Relaxed structures from a DFT study of an adatom of Mo on free-standing monolayer 2H-MoS2

They can include metastable forms and reference structures, such as a clean host or a free molecule. Learned potentials proposed many of the starting structures, and made any amorphous part.

A slab (Mo82S162, charge -1, net moment 3 μB), relaxed in r2SCAN+rVV10:
244
Lattice="28.5506 0 0 -14.2753 24.7256 0 0 0 19" pbc="T T F"
S 3.165 1.827 7.328
S 6.34 1.833 7.304
S 9.515 1.835 7.292
S 12.689 1.835 7.288
S 15.863 1.835 7.291
S 19.038 1.834 7.302
S 22.213 1.829 7.325
S -1.586 4.564 7.331
S 1.581 4.573 7.321
S 4.753 4.579 7.31
S 7.928 4.583 7.299
S 11.102 4.585 7.294
S 14.276 4.585 7.294
S 17.45 4.583 7.298
S 20.625 4.58 7.307
S 23.798 4.574 7.32
S -3.17 7.32 7.312
S -0.002 7.319 7.312
S 3.169 7.324 7.308
S 6.343 7.329 7.304
S 9.516 7.333 7.302
S 12.689 7.334 7.302
S 15.861 7.333 7.301
S 19.035 7.329 7.302
S 22.209 7.325 7.307
S -4.757 10.07 7.302
S -1.586 10.068 7.302
S 1.585 10.069 7.302
S 4.758 10.074 7.304
S 7.932 10.079 7.308
S 11.104 10.084 7.313
S 14.274 10.084 7.313
S 17.446 10.08 7.308
S 20.62 10.074 7.303
S -6.345 12.818 7.3
S -3.172 12.816 7.295
S 0 12.815 7.295
S 3.173 12.818 7.3
S 6.347 12.823 7.31
S 9.522 12.832 7.324
S 12.689 12.835 7.332
S 15.856 12.832 7.324
S 19.031 12.824 7.31
S -7.933 15.567 7.306
S -4.759 15.563 7.293
S -1.586 15.562 7.289
S 1.586 15.563 7.293
S 4.761 15.566 7.305
S 7.937 15.574 7.327
S 17.442 15.574 7.328
S -9.524 18.314 7.322
S -6.345 18.31 7.296
S -3.172 18.31 7.286
S -0.001 18.31 7.285
S 3.173 18.31 7.295
S 6.351 18.314 7.32
S -11.107 21.058 7.339
S -7.928 21.058 7.302
S -4.757 21.059 7.287
S -1.586 21.059 7.282
S 1.584 21.059 7.286
S 4.756 21.058 7.3
S 7.934 21.057 7.334
S -9.523 23.811 7.319
S -6.346 23.81 7.295
S -3.173 23.81 7.285
S 0 23.81 7.284
S 3.173 23.81 7.293
S 6.349 23.811 7.315
S -0.005 1.813 7.352
S 25.384 1.814 7.35
S 11.112 15.586 7.357
S 14.267 15.587 7.357
S 9.535 18.328 7.367
S 12.691 18.335 7.409
S 15.843 18.329 7.37
S 11.132 21.075 7.448
S -12.688 23.807 7.355
S 9.516 23.809 7.351
S 12.689 23.771 7.433
S 14.245 21.076 7.455
Mo 9.521 0 8.845
Mo 12.689 0 8.84
Mo 15.857 0 8.843
Mo 11.104 2.749 8.846
Mo 14.274 2.749 8.845
Mo -1.586 13.734 8.849
Mo -3.17 16.48 8.844
Mo -0.002 16.48 8.844
Mo -4.752 19.227 8.844
Mo -1.586 19.228 8.839
Mo 1.58 19.227 8.843
Mo -6.334 21.976 8.849
Mo -3.169 21.976 8.839
Mo -0.003 21.976 8.839
Mo 3.162 21.976 8.847
Mo 3.184 0.004 8.894
Mo 6.353 0.002 8.86
Mo 19.025 0.002 8.857
Mo 22.194 0.005 8.89
Mo -1.586 2.746 8.903
Mo 7.933 2.75 8.853
Mo 17.445 2.75 8.851
Mo 1.588 2.754 8.887
Mo 4.762 2.751 8.868
Mo 20.616 2.751 8.866
Mo 23.79 2.754 8.885
Mo -3.172 5.497 8.876
Mo 0 5.497 8.877
Mo 3.172 5.498 8.868
Mo 6.345 5.498 8.859
Mo 9.517 5.497 8.853
Mo 12.689 5.497 8.851
Mo 15.861 5.497 8.852
Mo 19.033 5.498 8.857
Mo 22.206 5.498 8.866
Mo -4.757 8.243 8.862
Mo -1.586 8.243 8.864
Mo 1.585 8.243 8.863
Mo 4.757 8.243 8.86
Mo 7.93 8.244 8.86
Mo 11.103 8.245 8.86
Mo 14.275 8.245 8.86
Mo 17.448 8.244 8.859
Mo 20.621 8.244 8.859
Mo -6.342 10.989 8.857
Mo -3.171 10.988 8.855
Mo -0.001 10.988 8.855
Mo 3.17 10.989 8.857
Mo 6.342 10.99 8.862
Mo 9.515 10.992 8.87
Mo 12.689 10.992 8.874
Mo 15.863 10.991 8.87
Mo 19.037 10.989 8.862
Mo -7.925 13.734 8.86
Mo -4.755 13.734 8.851
Mo 1.583 13.734 8.851
Mo 4.753 13.734 8.86
Mo 7.925 13.735 8.875
Mo 11.101 13.738 8.893
Mo 14.277 13.738 8.893
Mo 17.453 13.735 8.876
Mo -9.507 16.48 8.874
Mo -6.338 16.48 8.854
Mo 3.166 16.48 8.853
Mo 6.335 16.48 8.873
Mo 9.505 16.479 8.904
Mo 12.689 16.484 8.935
Mo 15.873 16.479 8.905
Mo -11.087 19.228 8.902
Mo -7.919 19.227 8.861
Mo 4.747 19.227 8.859
Mo 7.916 19.228 8.899
Mo -12.644 22 8.92
Mo -9.495 21.975 8.871
Mo 6.323 21.975 8.868
Mo 9.471 22 8.914
Mo -14.238 24.72 8.922
Mo 11.065 24.721 8.92
Mo 11.095 19.213 8.964
Mo 14.284 19.213 8.968
Mo 12.685 21.977 9.013
S 3.186 1.844 10.438
S 6.355 1.833 10.415
S 9.522 1.83 10.402
S 12.689 1.83 10.398
S 15.857 1.83 10.401
S 19.023 1.833 10.412
S 22.192 1.844 10.435
S -1.587 4.59 10.44
S 1.59 4.591 10.434
S 4.764 4.584 10.42
S 7.934 4.58 10.41
S 11.104 4.578 10.405
S 14.274 4.578 10.404
S 17.444 4.579 10.408
S 20.614 4.584 10.418
S 23.787 4.591 10.433
S -3.173 7.334 10.424
S 0 7.334 10.424
S 3.173 7.331 10.419
S 6.344 7.328 10.415
S 9.516 7.325 10.413
S 12.689 7.324 10.412
S 15.862 7.325 10.412
S 19.034 7.327 10.413
S 22.205 7.331 10.418
S -4.756 10.076 10.414
S -1.586 10.078 10.414
S 1.584 10.077 10.414
S 4.754 10.074 10.415
S 7.926 10.072 10.419
S 11.101 10.07 10.423
S 14.278 10.07 10.423
S 17.452 10.071 10.418
S 20.624 10.074 10.415
S -6.337 12.819 10.412
S -3.17 12.821 10.407
S -0.003 12.822 10.408
S 3.165 12.82 10.412
S 6.334 12.817 10.421
S 9.507 12.815 10.434
S 12.689 12.814 10.441
S 15.871 12.815 10.434
S 19.045 12.816 10.421
S -7.914 15.563 10.418
S -4.75 15.566 10.405
S -1.586 15.567 10.401
S 1.578 15.566 10.405
S 4.742 15.564 10.418
S 7.908 15.558 10.44
S 17.471 15.557 10.441
S -9.487 18.308 10.434
S -6.328 18.311 10.408
S -3.167 18.313 10.398
S -0.005 18.313 10.398
S 3.157 18.312 10.407
S 6.316 18.309 10.432
S -7.904 21.058 10.416
S -4.747 21.06 10.399
S -1.586 21.06 10.394
S 1.575 21.06 10.398
S 4.732 21.059 10.414
S 7.874 21.063 10.448
S -9.49 23.81 10.429
S -6.331 23.808 10.405
S -3.168 23.808 10.396
S -0.004 23.808 10.395
S 3.159 23.808 10.403
S 6.318 23.81 10.425
S 0.013 1.846 10.458
S 25.363 1.846 10.456
S 11.089 15.556 10.465
S 14.289 15.555 10.466
S 9.474 18.29 10.476
S 12.688 18.299 10.52
S 15.905 18.288 10.479
S -11.045 21.063 10.452
S -12.652 23.822 10.482
S 9.479 23.822 10.478
S 12.688 23.884 10.622
S 10.89 20.999 10.677
S 14.499 20.993 10.692
Mo 12.693 21.887 11.718

A slab (Mo37S72, charge -2, net moment 2 μB), relaxed in rev-vdW-DF2:
109
Lattice="19.0201 0 0 -9.5101 16.4719 0 0 0 19" pbc="T T F"
S -0.007 1.822 7.314
S 3.164 1.823 7.308
S 6.339 1.828 7.301
S 9.514 1.828 7.303
S 12.687 1.821 7.311
S 15.858 1.82 7.316
S -1.586 4.572 7.301
S 1.581 4.577 7.296
S 4.754 4.576 7.3
S 7.926 4.578 7.301
S 11.097 4.575 7.301
S 14.269 4.576 7.298
S -3.169 7.322 7.295
S -0.002 7.322 7.294
S 3.167 7.323 7.296
S 6.344 7.329 7.308
S 9.507 7.329 7.308
S 12.683 7.323 7.296
S -4.759 10.069 7.3
S -1.585 10.065 7.294
S 1.589 10.068 7.3
S 4.759 10.077 7.313
S 7.925 10.066 7.322
S 11.09 10.078 7.313
S -6.352 12.81 7.313
S -3.171 12.808 7.297
S 0.002 12.808 7.298
S 3.182 12.81 7.315
S -7.925 15.558 7.323
S -4.764 15.556 7.309
S -1.584 15.555 7.301
S 1.596 15.555 7.311
S 4.756 15.556 7.326
S 6.376 12.832 7.401
S 9.473 12.834 7.402
S 7.925 15.514 7.403
Mo 0.032 0.003 8.896
Mo 3.17 0 8.888
Mo 12.682 -0.001 8.891
Mo 15.819 0.002 8.897
Mo 4.754 2.746 8.868
Mo 7.926 2.745 8.867
Mo 11.097 2.746 8.87
Mo -1.585 2.752 8.881
Mo 1.583 2.756 8.869
Mo 14.268 2.755 8.872
Mo -3.168 5.496 8.865
Mo -0.002 5.496 8.864
Mo 3.166 5.493 8.863
Mo 6.339 5.491 8.867
Mo 9.512 5.491 8.868
Mo 12.684 5.493 8.865
Mo -4.75 8.236 8.864
Mo -1.585 8.236 8.863
Mo 1.579 8.235 8.864
Mo 4.745 8.232 8.869
Mo 7.925 8.237 8.887
Mo 11.105 8.233 8.869
Mo -6.335 10.979 8.879
Mo -3.167 10.977 8.864
Mo -0.004 10.976 8.865
Mo 3.165 10.978 8.88
Mo 6.354 10.952 8.894
Mo 9.495 10.953 8.894
Mo -4.747 13.72 8.869
Mo -1.585 13.721 8.865
Mo 1.578 13.719 8.871
Mo -7.907 13.754 8.895
Mo 4.738 13.752 8.897
Mo -3.169 16.47 8.869
Mo 0.001 16.469 8.87
Mo 7.924 13.725 8.987
S 0.011 1.849 10.448
S 3.169 1.839 10.441
S 6.34 1.83 10.433
S 9.511 1.83 10.434
S 12.682 1.838 10.443
S 15.841 1.848 10.449
S -1.585 4.586 10.437
S 1.582 4.585 10.434
S 4.752 4.578 10.432
S 7.925 4.576 10.433
S 11.099 4.578 10.433
S 14.268 4.585 10.436
S -3.167 7.323 10.434
S -0.003 7.323 10.433
S 3.161 7.319 10.434
S 6.333 7.317 10.44
S 9.518 7.318 10.44
S 12.689 7.319 10.435
S 4.745 10.047 10.446
S 11.105 10.049 10.446
S -4.748 10.062 10.436
S -1.586 10.063 10.434
S 1.577 10.061 10.437
S -6.319 12.811 10.447
S -3.164 12.804 10.435
S -0.007 12.804 10.436
S 3.15 12.809 10.448
S -4.748 15.552 10.441
S -1.585 15.552 10.433
S 1.579 15.55 10.443
S 7.925 10.058 10.483
S -7.918 15.562 10.484
S 4.749 15.56 10.487
S 6.205 12.731 10.685
S 9.65 12.732 10.686
S 7.928 15.717 10.688
Mo 7.926 13.727 11.706

A slab (Mo82S162, charge -2, net moment 2 μB), relaxed in r2SCAN+rVV10:
244
Lattice="28.5506 0 0 -14.2753 24.7256 0 0 0 19" pbc="T T F"
S -0.007 1.823 7.337
S 3.164 1.824 7.324
S 6.338 1.827 7.309
S 9.513 1.829 7.3
S 12.689 1.829 7.297
S 15.865 1.829 7.3
S 19.042 1.827 7.31
S 22.216 1.822 7.326
S 25.385 1.821 7.338
S -1.587 4.574 7.317
S 1.581 4.58 7.309
S 4.752 4.576 7.306
S 7.926 4.577 7.3
S 11.101 4.578 7.297
S 14.277 4.578 7.297
S 17.452 4.577 7.3
S 20.626 4.576 7.306
S 23.797 4.579 7.311
S -3.171 7.328 7.302
S -0.002 7.328 7.301
S 3.169 7.327 7.3
S 6.341 7.326 7.298
S 9.515 7.327 7.297
S 12.689 7.328 7.297
S 15.863 7.327 7.297
S 19.037 7.326 7.298
S 22.21 7.327 7.3
S -4.756 10.075 7.295
S -1.586 10.075 7.295
S 1.584 10.075 7.295
S 4.756 10.075 7.296
S 7.929 10.076 7.298
S 11.103 10.078 7.3
S 14.276 10.078 7.3
S 17.449 10.076 7.298
S 20.623 10.075 7.296
S -6.342 12.822 7.295
S -3.171 12.821 7.293
S -0.001 12.821 7.293
S 3.17 12.822 7.295
S 6.342 12.823 7.3
S 9.517 12.827 7.306
S 12.69 12.829 7.309
S 15.863 12.827 7.306
S 19.037 12.823 7.3
S -7.928 15.569 7.301
S -4.757 15.567 7.295
S -1.586 15.567 7.293
S 1.585 15.567 7.295
S 4.756 15.569 7.302
S 7.927 15.572 7.309
S 11.106 15.579 7.323
S 14.273 15.579 7.323
S 17.451 15.572 7.309
S -9.521 18.318 7.316
S -6.344 18.313 7.301
S -3.172 18.313 7.295
S 0 18.313 7.295
S 3.172 18.313 7.302
S 6.349 18.318 7.317
S 9.522 18.325 7.336
S 12.689 18.316 7.347
S 15.856 18.326 7.335
S -11.115 21.062 7.336
S -7.933 21.058 7.31
S -4.759 21.059 7.3
S -1.586 21.059 7.296
S 1.587 21.059 7.3
S 4.761 21.058 7.31
S 7.943 21.061 7.337
S -12.69 23.811 7.349
S -9.527 23.807 7.324
S -6.35 23.806 7.306
S -3.174 23.807 7.298
S 0.002 23.807 7.298
S 3.178 23.806 7.306
S 6.357 23.806 7.326
S 11.137 21.082 7.434
S 14.24 21.084 7.435
S 9.518 23.809 7.352
S 12.69 23.769 7.437
Mo -1.586 13.736 8.849
Mo 0.038 0.008 8.908
Mo 3.176 0.002 8.895
Mo 6.347 -0.002 8.867
Mo 19.033 -0.002 8.868
Mo 22.204 0.001 8.898
Mo 25.343 0.006 8.91
Mo 4.758 2.75 8.866
Mo 7.93 2.746 8.857
Mo 11.102 2.746 8.852
Mo 14.276 2.746 8.852
Mo 17.449 2.747 8.857
Mo 20.621 2.75 8.868
Mo -1.586 2.758 8.89
Mo 1.586 2.762 8.875
Mo 23.793 2.761 8.877
Mo -3.171 5.506 8.865
Mo -0.001 5.506 8.865
Mo 3.169 5.502 8.859
Mo 6.342 5.497 8.856
Mo 9.515 5.495 8.852
Mo 12.689 5.495 8.851
Mo 15.863 5.495 8.852
Mo 19.036 5.497 8.856
Mo 22.208 5.501 8.861
Mo -4.756 8.248 8.854
Mo -1.586 8.249 8.856
Mo 1.584 8.248 8.854
Mo 4.755 8.245 8.853
Mo 7.928 8.243 8.852
Mo 11.102 8.243 8.852
Mo 14.276 8.243 8.852
Mo 17.45 8.243 8.852
Mo 20.623 8.245 8.853
Mo -6.341 10.991 8.851
Mo -3.171 10.993 8.85
Mo -0.001 10.993 8.85
Mo 3.169 10.991 8.851
Mo 6.34 10.99 8.853
Mo 9.514 10.99 8.856
Mo 12.689 10.991 8.857
Mo 15.865 10.99 8.856
Mo 19.038 10.99 8.853
Mo -7.924 13.735 8.854
Mo -4.755 13.736 8.85
Mo 1.583 13.736 8.85
Mo 4.752 13.735 8.854
Mo 7.924 13.735 8.861
Mo 11.101 13.735 8.866
Mo 14.278 13.735 8.867
Mo 17.456 13.736 8.86
Mo -9.507 16.48 8.865
Mo -6.338 16.48 8.855
Mo -3.17 16.481 8.85
Mo -0.002 16.481 8.85
Mo 3.166 16.48 8.856
Mo 6.335 16.479 8.864
Mo 9.504 16.476 8.874
Mo 12.689 16.48 8.894
Mo 15.874 16.477 8.875
Mo -11.095 19.227 8.888
Mo -7.922 19.225 8.865
Mo -4.754 19.226 8.854
Mo -1.586 19.227 8.851
Mo 1.582 19.226 8.854
Mo 4.75 19.224 8.865
Mo 7.922 19.225 8.889
Mo 11.115 19.195 8.907
Mo 14.262 19.196 8.906
Mo -12.664 22.008 8.907
Mo -9.505 21.971 8.875
Mo -6.34 21.971 8.86
Mo -3.171 21.974 8.853
Mo -0.001 21.974 8.853
Mo 3.168 21.974 8.861
Mo 6.333 21.97 8.877
Mo 9.493 22.006 8.909
Mo -4.758 24.722 8.856
Mo -1.586 24.723 8.852
Mo 1.585 24.722 8.856
Mo 12.688 21.977 9.008
S 3.176 1.846 10.433
S 6.348 1.833 10.418
S 9.518 1.83 10.409
S 12.689 1.83 10.406
S 15.86 1.83 10.409
S 19.031 1.833 10.419
S 22.204 1.845 10.435
S 0.013 1.858 10.445
S 25.367 1.857 10.446
S -1.586 4.597 10.428
S 1.586 4.597 10.423
S 4.757 4.586 10.414
S 7.93 4.581 10.409
S 11.103 4.579 10.406
S 14.276 4.579 10.406
S 17.448 4.581 10.409
S 20.62 4.586 10.416
S 23.793 4.597 10.425
S -3.172 7.338 10.414
S -0.001 7.339 10.414
S 3.171 7.334 10.411
S 6.342 7.329 10.408
S 9.515 7.327 10.406
S 12.689 7.326 10.406
S 15.863 7.327 10.406
S 19.036 7.329 10.408
S 22.208 7.334 10.411
S -4.756 10.079 10.408
S -1.586 10.081 10.408
S 1.584 10.079 10.408
S 4.754 10.076 10.408
S 7.927 10.074 10.408
S 11.101 10.073 10.409
S 14.277 10.073 10.409
S 17.452 10.074 10.408
S 20.624 10.076 10.408
S -6.339 12.82 10.408
S -3.17 12.822 10.406
S -0.002 12.822 10.406
S 3.166 12.82 10.408
S 6.337 12.818 10.411
S 9.511 12.817 10.416
S 12.689 12.818 10.418
S 15.869 12.818 10.415
S 19.042 12.818 10.411
S -7.919 15.563 10.414
S -4.752 15.564 10.408
S -1.586 15.566 10.406
S 1.58 15.564 10.408
S 4.748 15.562 10.414
S 7.916 15.559 10.423
S 11.093 15.558 10.432
S 14.286 15.558 10.432
S 17.463 15.56 10.423
S -9.502 18.307 10.427
S -6.334 18.308 10.414
S -3.169 18.31 10.408
S -0.004 18.31 10.408
S 3.162 18.309 10.414
S 6.329 18.306 10.427
S 9.502 18.291 10.443
S 15.876 18.293 10.443
S -11.075 21.061 10.444
S -7.916 21.053 10.424
S -4.752 21.057 10.411
S -1.586 21.058 10.408
S 1.58 21.057 10.411
S 4.743 21.053 10.424
S 7.903 21.059 10.446
S -9.503 23.806 10.433
S -6.339 23.805 10.415
S -3.171 23.806 10.408
S -0.002 23.806 10.408
S 3.166 23.807 10.416
S 6.332 23.805 10.435
S 12.689 18.295 10.482
S -12.672 23.82 10.483
S 9.501 23.818 10.485
S 10.97 20.983 10.69
S 14.414 20.984 10.692
S 12.692 23.967 10.693
Mo 12.691 21.978 11.707
